Relaxed structures from a DFT study of P on Zr's site in HfZrO4 (P21)

They can include metastable forms and reference structures, such as a clean host or a free molecule. Learned potentials proposed many of the starting structures, and made any amorphous part.

A periodic cell (Hf16O64PZr15, charge +1), relaxed in r2SCAN:
96
Lattice="-0.0046 0 10.5321 10.0993 0 5.2652 -0.0023 10.1551 5.266" pbc="T T T"
O 2.027 1.214 1.868
P 1.296 2.395 2.652
O 2.465 3.156 3.357
O 0.342 1.561 3.632
O 5.163 1.25 3.812
O 0.169 6.373 3.865
O 2.833 0.714 4.505
O 2.799 5.841 4.526
Hf 3.812 2.48 5.138
Hf 1.168 5.078 5.483
O 2.202 3.304 5.989
O 7.318 3.318 6
O 2.301 8.602 6.061
O 9.697 1.103 6.309
O 4.824 1.259 6.437
O 4.865 6.331 6.424
O 4.877 3.785 6.685
O 7.157 0.698 7.136
O 2.216 5.904 7.144
O 2.205 0.721 7.152
O 7.19 5.736 7.183
Zr 6.225 2.54 7.738
Zr 6.269 7.56 7.722
Zr 1.229 2.492 7.774
Zr 1.173 7.624 7.757
Zr 8.884 0.021 7.972
Zr 3.87 5.093 8.047
Zr 3.868 10.132 8.015
Zr 8.937 5 8.137
O 7.924 3.2 8.598
O 2.871 3.313 8.595
O 7.931 8.331 8.598
O 2.832 8.427 8.635
O 0.09 1.249 9.022
O 5.249 1.227 9.104
O 0.158 6.379 9.127
O 5.202 6.352 9.119
O 5.25 3.805 9.344
O 5.198 8.896 9.297
O 0.162 8.991 9.318
O 0.092 3.796 9.6
O 7.961 0.728 9.75
O 9.993 3.988 9.673
O 2.781 5.95 9.743
O 2.753 0.856 9.787
O 7.848 5.866 9.768
Hf 3.863 7.62 10.346
Hf 3.896 2.542 10.359
Hf 8.876 2.525 10.419
Hf 8.912 7.594 10.365
Hf 1.092 0.032 10.652
Hf 1.278 5.055 10.741
Hf 6.228 5.079 10.705
Hf 1.238 10.086 10.706
Hf 6.178 10.123 10.682
O 7.275 3.324 11.249
O 2.561 3.635 11.201
O 7.244 8.377 11.216
O 2.213 8.371 11.262
O 9.957 1.209 11.616
O 4.829 1.223 11.7
O 4.826 6.318 11.707
O 9.892 6.326 11.739
O 9.95 8.837 11.942
O 4.858 8.865 11.945
O 4.967 3.794 12.007
O 9.967 3.763 12.178
O 7.253 0.78 12.334
O 0.386 3.445 12.432
O 7.233 5.823 12.421
O 2.185 5.917 12.448
Zr 6.219 2.511 13.014
Zr 1.166 7.604 13.04
Zr 6.238 7.596 13.011
Zr 3.822 5.072 13.249
Zr 3.866 10.136 13.344
Zr 8.9 5.085 13.379
O 7.825 3.317 13.914
O 7.93 8.342 13.862
O 2.827 8.386 13.937
O 5.174 6.309 14.335
O 5.031 3.773 14.623
O 5.214 8.848 14.618
O 0.155 8.906 14.614
O 7.755 0.748 14.94
O 7.82 5.881 15.078
Hf 8.817 2.412 15.563
Hf 3.837 7.602 15.639
Hf 8.93 7.587 15.621
Hf 6.249 10.126 15.929
Hf 6.193 5.046 15.951
O 7.295 8.385 16.504
O 9.849 6.162 17.011
O 9.924 8.797 17.195
O 4.924 8.861 17.215
Zr 8.878 10.104 18.504

A periodic cell (Hf16O64PZr15, charge -1), relaxed in r2SCAN:
96
Lattice="-0.0046 0 10.5321 10.0993 0 5.2652 -0.0023 10.1551 5.266" pbc="T T T"
O 2.248 0.941 1.909
P 1.734 2.514 2.269
O 2.996 3.079 3.179
O 5.258 1.26 3.856
O 0.202 6.397 3.86
O 0.14 1.209 4.011
O 0.031 3.942 4.206
O 7.883 0.724 4.539
O 2.858 5.787 4.55
O 2.883 0.693 4.568
Hf 3.878 2.499 5.105
Hf 1.14 0.042 5.426
Hf 1.15 5.087 5.427
O 7.167 3.212 5.92
O 2.2 3.267 5.917
O 2.238 8.436 6.007
O 9.828 1.202 6.409
O 4.84 1.255 6.455
O 4.861 6.335 6.455
O 4.841 3.796 6.676
O 2.16 0.716 7.182
O 7.196 0.69 7.196
O 7.208 5.746 7.19
O 2.168 5.803 7.187
Zr 6.245 2.532 7.716
Zr 1.182 2.56 7.743
Zr 1.183 7.62 7.742
Zr 6.271 7.58 7.745
Zr 8.985 0.085 8.073
Zr 8.977 5.022 8.059
Zr 3.86 5.083 8.071
Zr 3.922 10.141 8.093
O 7.932 3.226 8.584
O 2.9 3.252 8.643
O 2.897 8.337 8.612
O 7.958 8.337 8.595
O 0.188 1.293 9.141
O 5.202 1.264 9.114
O 0.169 6.336 9.14
O 5.21 6.343 9.126
O 0.249 3.803 9.299
O 5.271 3.807 9.322
O 0.225 8.862 9.318
O 5.252 8.878 9.349
O 2.831 0.749 9.828
O 7.839 0.759 9.811
O 2.829 5.803 9.841
O 7.867 5.88 9.81
Hf 3.942 2.513 10.324
Hf 8.963 2.534 10.345
Hf 8.93 7.623 10.349
Hf 3.86 7.609 10.37
Hf 1.123 0.036 10.699
Hf 1.093 5.093 10.725
Hf 6.246 5.084 10.692
Hf 6.248 10.151 10.717
O 7.268 3.304 11.24
O 2.205 8.354 11.241
O 7.257 8.351 11.231
O 2.21 3.21 11.32
O 4.875 1.262 11.722
O 4.853 6.345 11.733
O 9.896 6.359 11.732
O 9.885 1.308 11.801
O 4.87 3.811 11.907
O 9.951 8.883 11.95
O 9.947 3.822 11.989
O 4.873 8.873 11.957
O 7.205 0.723 12.446
O 2.149 5.763 12.456
O 7.204 5.79 12.458
Zr 6.247 2.557 12.988
Zr 6.26 7.638 13.014
Zr 1.167 7.654 12.986
Zr 8.912 0.045 13.338
Zr 3.886 5.116 13.299
Zr 8.915 5.078 13.33
Zr 3.843 10.143 13.328
O 7.935 3.265 13.889
O 2.888 8.307 13.891
O 7.95 8.352 13.875
O 5.231 6.353 14.385
O 5.191 3.815 14.588
O 0.197 8.926 14.598
O 5.23 8.88 14.622
O 7.882 5.836 15.098
Hf 3.869 7.608 15.644
Hf 8.922 7.638 15.613
Hf 8.95 2.561 15.665
Hf 6.223 5.054 15.971
Hf 6.235 10.139 15.968
O 7.253 8.35 16.503
O 9.701 3.962 16.988
O 9.932 6.434 17.002
O 4.887 8.863 17.234
O 9.911 8.935 17.184

A periodic cell (Hf16O64PZr15, atomic moments summing to 0.7 μB), relaxed in r2SCAN:
96
Lattice="-0.0046 0 10.5321 10.0993 0 5.2652 -0.0023 10.1551 5.266" pbc="T T T"
O 2.22 0.914 1.966
P 1.803 2.407 2.207
O 2.804 3.062 3.205
O 5.272 1.264 3.871
O 0.193 6.399 3.856
O 0.209 1.275 3.954
O 0.056 3.936 4.183
O 2.848 5.796 4.538
O 2.908 0.679 4.576
O 7.915 0.719 4.561
Hf 3.875 2.476 5.144
Hf 1.155 0.051 5.421
Hf 1.148 5.096 5.424
O 7.172 3.224 5.913
O 2.206 3.278 5.931
O 2.242 8.45 6.007
O 9.916 1.258 6.426
O 4.858 6.327 6.449
O 4.857 1.253 6.473
O 4.839 3.79 6.681
O 2.173 0.73 7.182
O 7.228 0.711 7.192
O 7.199 5.734 7.177
O 2.165 5.815 7.185
Zr 6.252 2.544 7.713
Zr 1.177 2.565 7.737
Zr 1.183 7.634 7.73
Zr 6.281 7.558 7.745
Zr 9.009 0.104 8.07
Zr 8.978 5.028 8.058
Zr 3.849 5.082 8.073
Zr 3.983 10.102 8.123
O 7.94 3.225 8.585
O 2.903 8.327 8.614
O 7.955 8.342 8.591
O 2.883 3.254 8.675
O 0.185 1.293 9.121
O 5.22 1.265 9.128
O 5.198 6.341 9.125
O 0.169 6.355 9.139
O 0.23 3.812 9.307
O 5.277 3.805 9.316
O 0.228 8.896 9.31
O 5.259 8.875 9.359
O 2.84 0.745 9.848
O 7.894 0.745 9.823
O 7.854 5.881 9.806
O 2.825 5.786 9.854
Hf 3.968 2.502 10.299
Hf 8.967 2.551 10.342
Hf 8.921 7.623 10.342
Hf 3.855 7.6 10.376
Hf 1.114 0.017 10.655
Hf 1.067 5.119 10.714
Hf 6.237 5.087 10.691
Hf 6.267 10.149 10.726
O 7.248 3.303 11.235
O 7.255 8.349 11.233
O 2.205 8.356 11.239
O 2.142 3.115 11.36
O 4.855 1.247 11.737
O 4.842 6.343 11.741
O 9.892 6.371 11.732
O 9.896 1.31 11.773
O 4.811 3.795 11.91
O 9.947 8.908 11.932
O 9.938 3.83 11.982
O 4.882 8.876 11.966
O 2.132 5.753 12.445
O 7.202 0.735 12.453
O 7.195 5.784 12.455
Zr 6.235 2.561 12.984
Zr 6.267 7.638 13.017
Zr 1.166 7.653 12.981
Zr 8.909 0.043 13.322
Zr 3.877 5.147 13.295
Zr 8.906 5.087 13.332
Zr 3.846 10.134 13.329
O 7.911 3.278 13.894
O 2.888 8.307 13.889
O 7.955 8.365 13.867
O 5.227 6.354 14.383
O 5.106 3.805 14.578
O 0.197 8.92 14.581
O 5.232 8.883 14.63
O 7.874 5.849 15.093
Hf 3.869 7.609 15.647
Hf 8.922 7.659 15.601
Hf 8.955 2.564 15.662
Hf 6.211 5.05 15.958
Hf 6.253 10.137 15.974
O 7.261 8.359 16.506
O 9.745 3.939 17.028
O 9.911 6.434 16.996
O 4.908 8.851 17.239
O 9.919 8.938 17.178

A periodic cell (Hf16O64PZr15, charge +1), relaxed in r2SCAN:
96
Lattice="-0.0046 0 10.5321 10.0993 0 5.2652 -0.0023 10.1551 5.266" pbc="T T T"
O 2.227 0.75 1.954
P 1.715 2.178 2.411
O 0.473 1.763 3.267
O 2.728 2.973 3.284
O 5.241 1.267 3.862
O 0.152 6.411 3.876
O 7.833 0.742 4.477
O 2.806 5.813 4.543
O 2.896 0.668 4.577
Hf 3.84 2.491 5.161
Hf 6.234 0.011 5.441
Hf 1.114 5.115 5.45
O 7.106 3.22 5.897
O 2.187 3.319 5.959
O 2.225 8.418 5.992
O 9.801 1.154 6.242
O 4.832 6.333 6.447
O 4.828 1.258 6.481
O 4.788 3.802 6.695
O 2.2 0.732 7.218
O 7.185 0.729 7.174
O 7.161 5.744 7.163
O 2.118 5.824 7.211
Zr 1.144 2.576 7.707
Zr 6.202 2.581 7.709
Zr 6.264 7.548 7.735
Zr 1.178 7.657 7.73
Zr 8.967 0.131 7.928
Zr 8.928 5.049 8.055
Zr 3.792 5.077 8.097
Zr 3.995 10.075 8.098
O 7.868 3.271 8.6
O 2.893 8.313 8.632
O 7.926 8.364 8.587
O 2.806 3.257 8.741
O 0.119 1.293 8.997
O 5.152 6.343 9.124
O 5.223 1.292 9.163
O 0.159 6.432 9.165
O 0.185 3.836 9.31
O 5.203 3.808 9.341
O 0.214 9.102 9.293
O 5.253 8.865 9.35
O 10.055 4.008 9.51
O 2.832 0.747 9.845
O 8.02 0.798 9.751
O 7.782 5.924 9.79
O 2.786 5.763 9.896
Hf 3.893 2.487 10.345
Hf 8.887 7.627 10.348
Hf 8.858 2.648 10.378
Hf 3.856 7.58 10.376
Hf 6.301 0.023 10.673
Hf 6.182 5.111 10.681
Hf 1.006 5.101 10.758
Hf 1.284 10.098 10.78
O 7.187 3.346 11.237
O 7.245 8.389 11.242
O 2.203 8.32 11.273
O 10.015 1.326 11.517
O 1.883 2.961 11.559
O 4.868 1.238 11.737
O 9.854 6.377 11.747
O 4.808 6.334 11.755
O 4.724 3.779 11.927
O 9.938 8.887 11.924
O 9.863 3.827 12.015
O 4.863 8.869 11.956
O 7.263 0.849 12.356
O 7.169 5.809 12.439
O 2.075 5.711 12.477
Zr 6.178 2.582 13.005
Zr 1.148 7.616 13.035
Zr 6.262 7.645 13.024
Zr 8.864 0.019 13.281
Zr 3.827 5.141 13.313
Zr 3.879 10.135 13.348
Zr 8.881 5.143 13.351
O 7.962 8.413 13.847
O 7.835 3.356 13.899
O 2.878 8.322 13.893
O 5.194 6.357 14.377
O 5.048 3.814 14.584
O 0.165 8.915 14.579
O 5.251 8.899 14.626
O 7.835 5.929 15.088
Hf 8.887 2.576 15.612
Hf 3.871 7.614 15.643
Hf 8.938 7.729 15.592
Hf 6.189 5.065 15.945
Hf 1.112 10.146 15.873
O 7.301 8.437 16.52
O 9.62 3.942 17.019
O 9.878 6.45 17.005
O 4.932 8.861 17.215
O 9.946 8.932 17.207

A periodic cell (Hf16O64PZr15, charge +1), relaxed in r2SCAN:
96
Lattice="-0.0046 0 10.5321 10.0993 0 5.2652 -0.0023 10.1551 5.266" pbc="T T T"
O 2.099 0.99 1.929
P 1.427 2.487 2.349
O 2.538 3.154 3.287
O 0.366 1.668 3.45
O 5.181 1.241 3.787
O 0.187 6.384 3.875
O 2.869 0.694 4.53
O 2.824 5.841 4.565
Hf 3.811 2.473 5.105
Hf 1.171 5.093 5.503
O 2.221 3.311 5.995
O 7.305 3.333 5.984
O 2.284 8.535 6.049
O 9.839 1.235 6.272
O 4.847 1.261 6.423
O 4.858 6.339 6.455
O 4.864 3.791 6.694
O 7.236 0.748 7.097
O 2.221 0.722 7.159
O 7.199 5.755 7.185
O 2.185 5.873 7.209
Zr 1.215 2.494 7.749
Zr 6.23 2.55 7.722
Zr 6.266 7.565 7.737
Zr 1.156 7.65 7.742
Zr 8.995 0.146 7.959
Zr 3.847 10.111 8.014
Zr 8.956 5.011 8.141
Zr 3.85 5.078 8.077
O 7.901 3.237 8.607
O 2.861 8.338 8.643
O 7.95 8.331 8.59
O 2.809 3.312 8.708
O 0.097 1.248 8.98
O 5.242 1.254 9.103
O 5.193 6.337 9.126
O 0.196 6.383 9.154
O 5.229 3.795 9.344
O 5.216 8.869 9.318
O 0.205 9.026 9.29
O 0.045 3.8 9.584
O 7.984 0.75 9.73
O 9.977 4.032 9.706
O 2.812 0.779 9.781
O 7.836 5.894 9.791
O 2.836 5.774 9.886
Hf 3.894 2.505 10.355
Hf 8.882 2.551 10.394
Hf 3.881 7.58 10.373
Hf 8.924 7.619 10.353
Hf 1.135 0.026 10.63
Hf 6.224 5.088 10.694
Hf 1.271 10.084 10.709
Hf 6.189 10.114 10.679
Hf 1.2 4.988 10.802
O 7.231 3.318 11.229
O 7.249 8.364 11.22
O 2.236 8.349 11.265
O 2.175 3.102 11.37
O 9.99 1.228 11.562
O 4.857 1.221 11.679
O 4.862 6.33 11.748
O 9.892 6.361 11.754
O 4.804 3.782 11.949
O 4.887 8.864 11.95
O 9.936 8.909 11.911
O 9.958 3.774 12.175
O 7.272 0.806 12.333
O 7.224 5.79 12.443
O 0.296 3.661 12.457
O 2.201 5.822 12.462
Zr 6.175 2.531 12.972
Zr 1.19 7.58 13.032
Zr 6.296 7.613 13.022
Zr 3.866 5.119 13.333
Zr 3.888 10.124 13.329
Zr 8.908 5.092 13.395
O 7.804 3.306 13.882
O 2.87 8.34 13.914
O 7.976 8.373 13.862
O 5.218 6.338 14.39
O 5.062 3.78 14.611
O 0.19 8.905 14.584
O 5.248 8.87 14.615
O 7.794 0.701 14.947
O 7.839 5.901 15.086
Hf 8.776 2.404 15.526
Hf 8.949 7.623 15.599
Hf 3.873 7.622 15.653
Hf 6.285 10.138 15.925
Hf 6.206 5.072 15.976
O 7.32 8.41 16.519
O 9.877 6.204 17.003
O 9.957 8.808 17.178
O 4.931 8.866 17.21
Zr 8.889 10.096 18.478

A periodic cell (Hf32O128PZr31, charge +1), relaxed in r2SCAN:
192
Lattice="10.1016 -10.1551 -0.0009 -10.1016 -10.1551 0.0009 -10.097 0 -10.5312" pbc="T T T"
Hf -13.95 -10.179 -10.365
Hf -8.908 -10.167 -10.375
Hf -3.905 -10.167 -10.358
Hf -19.097 -10.123 -10.413
Hf -8.918 -5.078 -10.356
Hf -8.801 -15.257 -10.335
Hf -13.961 -15.215 -10.334
Hf -13.946 -5.102 -10.345
O -7.433 -16.591 -9.829
O -12.926 -11.964 -9.828
O -7.867 -11.888 -9.817
O -2.828 -11.919 -9.832
O -12.894 -6.879 -9.81
O -7.856 -6.826 -9.792
O -2.695 -6.786 -9.766
O -7.799 -1.565 -9.729
O -0.391 -9.05 -9.478
O -5.26 -14.005 -9.37
O -10.279 -8.91 -9.353
O -10.332 -14.17 -9.335
O -15.362 -8.924 -9.332
O -5.261 -8.881 -9.342
O -10.273 -3.808 -9.339
O -5.24 -3.807 -9.335
O -10.29 -11.493 -9.115
O -0.139 -11.458 -9.111
O -15.282 -11.442 -9.093
O -5.218 -11.44 -9.109
O -10.262 -6.351 -9.073
O -5.179 -6.348 -9.112
O -5.061 -16.52 -9.025
O -8.065 -19.076 -8.665
O -9.669 -16.877 -8.674
O -12.975 -14.514 -8.594
O -2.851 -14.474 -8.639
O -7.901 -14.355 -8.636
O -12.966 -9.441 -8.636
O -7.933 -9.427 -8.613
O -2.931 -9.437 -8.631
O -7.914 -4.298 -8.62
Zr -13.917 -12.712 -8.053
Zr -3.849 -12.7 -8.05
Zr -8.897 -7.605 -8.052
Zr -8.907 -2.519 -8.056
Zr -8.902 -12.659 -8.039
Zr -13.912 -7.649 -8.022
Zr -3.86 -7.604 -8.043
P -8.792 -17.909 -7.884
Zr -6.285 -15.266 -7.854
Zr -1.196 -10.11 -7.809
Zr -11.251 -15.284 -7.659
Zr -16.304 -10.168 -7.748
Zr -11.261 -10.144 -7.74
Zr -6.228 -10.138 -7.733
Zr -6.231 -5.062 -7.738
Zr -11.275 -5.036 -7.723
O -7.63 -17.15 -7.178
O -12.272 -11.918 -7.16
O -7.232 -11.919 -7.16
O -2.155 -11.939 -7.202
O -7.21 -6.871 -7.171
O -2.172 -6.915 -7.17
O -7.235 -1.769 -7.158
O -12.315 -6.8 -7.133
O 0.354 -8.561 -6.901
O -4.913 -14.006 -6.752
O -9.925 -13.903 -6.685
O -15.003 -8.899 -6.695
O -4.844 -8.886 -6.668
O -9.932 -8.849 -6.684
O -4.89 -3.791 -6.67
O -9.928 -3.743 -6.667
O -14.982 -11.398 -6.48
O 0.186 -11.283 -6.469
O -5.074 -16.533 -6.428
O -9.914 -11.378 -6.447
O -4.846 -11.441 -6.443
O -9.932 -6.307 -6.427
O -4.852 -6.336 -6.45
O -0.067 -6.142 -6.166
O -7.278 -14.487 -6.025
O -2.251 -14.406 -5.986
O -7.25 -9.37 -5.983
O -2.118 -9.395 -6.019
O 2.844 -9.441 -6.023
O -12.336 -9.332 -6.021
O -7.269 -4.303 -5.981
O -2.239 -4.262 -6.019
Hf -6.233 -12.718 -5.459
Hf -6.284 -17.822 -5.376
Hf -11.259 -12.682 -5.439
Hf -1.161 -12.652 -5.439
Hf -11.271 -7.597 -5.418
Hf -6.218 -7.602 -5.421
Hf -1.2 -7.581 -5.361
Hf -6.217 -2.532 -5.437
Hf -3.906 -15.25 -5.138
Hf -8.912 -15.2 -5.061
Hf -13.962 -10.147 -5.118
Hf -8.903 -10.138 -5.1
Hf -3.838 -10.145 -5.108
Hf -8.92 -5.066 -5.079
Hf -3.878 -5.05 -5.101
Hf 1.246 -10.207 -5.045
O -2.859 -16.999 -4.574
O -7.894 -6.861 -4.56
O -2.822 -1.748 -4.558
O -7.865 -11.928 -4.548
O -2.797 -11.89 -4.538
O 2.227 -11.95 -4.53
O -2.838 -6.809 -4.541
O 2.207 -6.829 -4.54
O -0.119 -8.899 -4.154
O -5.225 -13.956 -4.109
O -0.202 -13.961 -4.082
O -10.291 -8.888 -4.103
O -5.217 -8.878 -4.081
O 4.869 -8.874 -4.097
O -5.245 -3.794 -4.072
O -0.196 -3.801 -4.063
O -10.25 -11.424 -3.859
O 4.886 -11.412 -3.868
O -5.225 -6.332 -3.85
O -5.237 -16.497 -3.822
O -0.158 -16.505 -3.795
O -5.191 -11.409 -3.84
O -0.131 -11.439 -3.826
O -0.158 -6.371 -3.71
O -2.887 -19.568 -3.397
O -2.898 -14.522 -3.374
O 2.174 -14.516 -3.361
O -7.919 -9.419 -3.358
O -2.823 -9.369 -3.403
O 2.243 -9.377 -3.386
O -2.88 -4.339 -3.364
O -7.903 -14.464 -3.336
Zr -3.879 -17.752 -2.802
Zr -8.907 -12.679 -2.783
Zr -3.857 -12.699 -2.796
Zr -8.894 -7.619 -2.778
Zr -3.864 -7.597 -2.788
Zr 1.198 -7.611 -2.758
Zr -3.866 -2.536 -2.799
Zr 1.194 -12.728 -2.741
Zr -6.227 -15.207 -2.452
Zr -1.213 -15.23 -2.466
Zr -11.319 -10.182 -2.532
Zr -1.19 -10.179 -2.478
Zr -6.224 -10.149 -2.473
Zr 3.884 -10.147 -2.466
Zr -6.228 -5.063 -2.466
Zr -1.187 -5.066 -2.453
O -2.169 -17.066 -1.946
O -2.169 -11.975 -1.9
O -7.235 -11.933 -1.874
O 2.874 -11.904 -1.91
O -7.222 -6.87 -1.924
O -2.182 -6.884 -1.893
O 2.881 -6.835 -1.886
O -2.153 -1.846 -1.934
O -9.963 -8.919 -1.482
O 0.165 -8.915 -1.453
O 0.142 -13.991 -1.425
O -4.889 -13.944 -1.409
O -4.854 -8.905 -1.431
O 5.204 -8.873 -1.422
O -4.876 -3.807 -1.413
O 0.185 -3.812 -1.407
O -4.831 -16.495 -1.167
O 0.188 -11.457 -1.167
O -9.92 -11.426 -1.18
O -4.871 -11.424 -1.173
O 5.244 -11.425 -1.197
O -4.856 -6.345 -1.178
O 0.194 -6.363 -1.133
O 0.174 -16.548 -1.011
O 2.767 -14.329 -0.801
O 7.799 -9.413 -0.806
O -2.25 -14.467 -0.739
O -2.21 -9.415 -0.725
O -7.313 -9.323 -0.708
O 2.81 -9.348 -0.726
O -2.206 -4.322 -0.701
O 2.823 -4.265 -0.687
Hf -1.246 -17.884 -0.236
Hf -1.164 -12.756 -0.153
Hf 3.873 -12.68 -0.171
Hf -6.186 -7.631 -0.166
Hf -1.173 -7.635 -0.167
Hf 3.877 -7.598 -0.166
Hf -1.184 -2.551 -0.162
Hf -6.228 -12.665 -0.139

A periodic cell (Hf32O128PZr31, charge -1), relaxed in r2SCAN:
192
Lattice="10.1016 -10.1551 -0.0009 -10.1016 -10.1551 0.0009 -10.097 0 -10.5312" pbc="T T T"
Hf -13.956 -15.242 -10.354
Hf -8.999 -15.212 -10.351
Hf -13.948 -10.162 -10.353
Hf -19.071 -10.111 -10.372
Hf -8.924 -10.135 -10.359
Hf -3.865 -10.142 -10.359
Hf -13.964 -5.058 -10.368
Hf -8.918 -5.064 -10.359
O -2.922 -6.94 -9.877
O -2.842 -11.956 -9.841
O -12.928 -11.948 -9.827
O -7.886 -11.931 -9.834
O -12.938 -6.857 -9.826
O -7.894 -6.867 -9.831
O -7.847 -1.689 -9.781
O -7.877 -17.095 -9.743
O -10.494 -16.34 -9.364
O -0.277 -8.956 -9.408
O -5.243 -13.953 -9.329
O -10.252 -13.875 -9.334
O -15.312 -8.882 -9.339
O -10.288 -8.855 -9.325
O -5.264 -8.887 -9.342
O -10.284 -3.792 -9.333
O -5.23 -3.803 -9.339
O -5.216 -16.485 -9.166
O -15.287 -11.426 -9.103
O -10.272 -11.379 -9.133
O -5.223 -11.424 -9.122
O -0.145 -11.423 -9.112
O -10.274 -6.327 -9.116
O -5.246 -6.342 -9.127
O -7.849 -19.343 -8.625
O -12.976 -14.55 -8.612
O -7.94 -14.542 -8.619
O -2.89 -14.514 -8.612
O -2.905 -9.466 -8.607
O -12.973 -9.424 -8.611
O -7.944 -9.439 -8.607
O -7.927 -4.348 -8.614
P -8.35 -17.782 -8.272
Zr -13.925 -12.723 -8.053
Zr -8.924 -12.663 -8.067
Zr -3.836 -12.656 -8.059
Zr -13.963 -7.595 -8.073
Zr -8.911 -7.593 -8.06
Zr -3.86 -7.625 -8.076
Zr -8.91 -2.522 -8.052
Zr -6.209 -15.188 -7.771
Zr -11.22 -15.299 -7.738
Zr -16.282 -10.162 -7.71
Zr -11.27 -10.121 -7.731
Zr -6.234 -10.149 -7.74
Zr -1.117 -10.065 -7.725
Zr -11.283 -5.058 -7.732
Zr -6.222 -5.066 -7.735
O -7.084 -17.239 -7.373
O -7.196 -12 -7.192
O -2.137 -11.97 -7.195
O -12.249 -11.949 -7.192
O -12.265 -6.895 -7.185
O -7.211 -6.893 -7.18
O -2.169 -6.931 -7.213
O -7.196 -1.799 -7.187
O -4.857 -13.953 -6.682
O -9.901 -13.921 -6.677
O -14.935 -8.895 -6.673
O -9.913 -8.863 -6.665
O -4.897 -8.88 -6.677
O -9.923 -3.809 -6.672
O -4.884 -3.8 -6.675
O -4.89 -16.495 -6.472
O -14.941 -11.422 -6.456
O -9.896 -11.397 -6.471
O -4.857 -11.42 -6.458
O 0.228 -11.443 -6.479
O 0.135 -8.946 -6.517
O -9.904 -6.334 -6.467
O -4.853 -6.337 -6.461
O 0.021 -6.211 -6.309
O -7.236 -14.536 -5.99
O -2.205 -14.482 -5.969
O 2.889 -9.455 -5.963
O -12.288 -9.403 -5.961
O -7.26 -9.409 -5.968
O -2.263 -9.397 -5.986
O -7.261 -4.316 -5.972
O -2.239 -4.27 -5.988
Hf -11.272 -12.691 -5.453
Hf -1.173 -12.674 -5.452
Hf -6.225 -17.805 -5.428
Hf -6.224 -12.703 -5.441
Hf -11.27 -7.602 -5.434
Hf -6.217 -7.608 -5.438
Hf -1.137 -7.625 -5.449
Hf -6.227 -2.528 -5.43
Hf -8.947 -15.221 -5.099
Hf -3.881 -15.234 -5.102
Hf -3.881 -10.151 -5.101
Hf -13.958 -10.15 -5.092
Hf -8.928 -10.145 -5.092
Hf 1.143 -10.113 -5.111
Hf -8.93 -5.063 -5.1
Hf -3.863 -5.065 -5.103
O -2.855 -17.024 -4.574
O -7.897 -11.959 -4.574
O -2.854 -11.953 -4.571
O 2.202 -11.961 -4.562
O -7.894 -6.862 -4.559
O 2.202 -6.886 -4.627
O -2.834 -6.85 -4.561
O -2.836 -1.781 -4.558
O -5.241 -13.961 -4.077
O -0.195 -13.944 -4.071
O -10.292 -8.867 -4.068
O -5.247 -8.876 -4.068
O 4.863 -8.873 -4.077
O -5.242 -3.793 -4.067
O -0.206 -3.794 -4.066
O -0.216 -8.859 -3.993
O -5.23 -16.496 -3.858
O -0.189 -16.487 -3.885
O -10.272 -11.411 -3.859
O -5.242 -11.429 -3.851
O -0.186 -11.4 -3.88
O 4.877 -11.411 -3.859
O -5.238 -6.338 -3.864
O -0.138 -6.333 -3.785
O -2.89 -19.583 -3.356
O -2.893 -14.522 -3.351
O 2.168 -9.428 -3.357
O -7.934 -14.507 -3.34
O 2.154 -14.522 -3.343
O -7.937 -9.448 -3.344
O -2.901 -9.448 -3.338
O -2.894 -4.366 -3.335
Zr -3.859 -17.749 -2.788
Zr -8.914 -12.678 -2.802
Zr -3.862 -12.681 -2.8
Zr 1.183 -12.67 -2.818
Zr -8.915 -7.592 -2.808
Zr -3.845 -7.59 -2.828
Zr 1.19 -7.6 -2.781
Zr -3.86 -2.524 -2.797
Zr -6.227 -15.206 -2.467
Zr -1.18 -15.218 -2.474
Zr -11.294 -10.134 -2.464
Zr -6.237 -10.145 -2.464
Zr -1.177 -10.122 -2.467
Zr 3.863 -10.142 -2.47
Zr -6.241 -5.061 -2.461
Zr -1.174 -5.06 -2.466
O -2.147 -17.037 -1.929
O -7.215 -11.975 -1.907
O -2.158 -11.969 -1.929
O 2.894 -11.987 -1.924
O -7.193 -6.909 -1.894
O -2.148 -6.905 -1.916
O 2.895 -6.881 -1.924
O -2.144 -1.838 -1.929
O 0.18 -13.954 -1.4
O -4.87 -13.946 -1.408
O -9.922 -8.871 -1.422
O -4.858 -8.875 -1.405
O 0.195 -8.866 -1.38
O 5.219 -8.871 -1.418
O -4.87 -3.8 -1.401
O 0.19 -3.789 -1.403
O 0.263 -16.5 -1.268
O -4.859 -16.483 -1.206
O -9.901 -11.399 -1.185
O -4.857 -11.41 -1.184
O 0.203 -11.406 -1.211
O 5.244 -11.417 -1.198
O -4.819 -6.336 -1.222
O 0.197 -6.329 -1.17
O -2.205 -14.467 -0.71
O 2.845 -14.508 -0.694
O -7.256 -9.39 -0.705
O -2.189 -9.404 -0.695
O 2.843 -9.399 -0.711
O 7.867 -9.424 -0.745
O -2.189 -4.326 -0.694
O 2.847 -4.306 -0.692
Hf -6.22 -12.675 -0.152
Hf -1.166 -12.673 -0.181
Hf 3.87 -12.692 -0.171
Hf -6.151 -7.631 -0.216
Hf -1.166 -7.597 -0.162
Hf 3.886 -7.603 -0.172
Hf -1.165 -2.524 -0.164
Hf -1.15 -17.747 -0.149
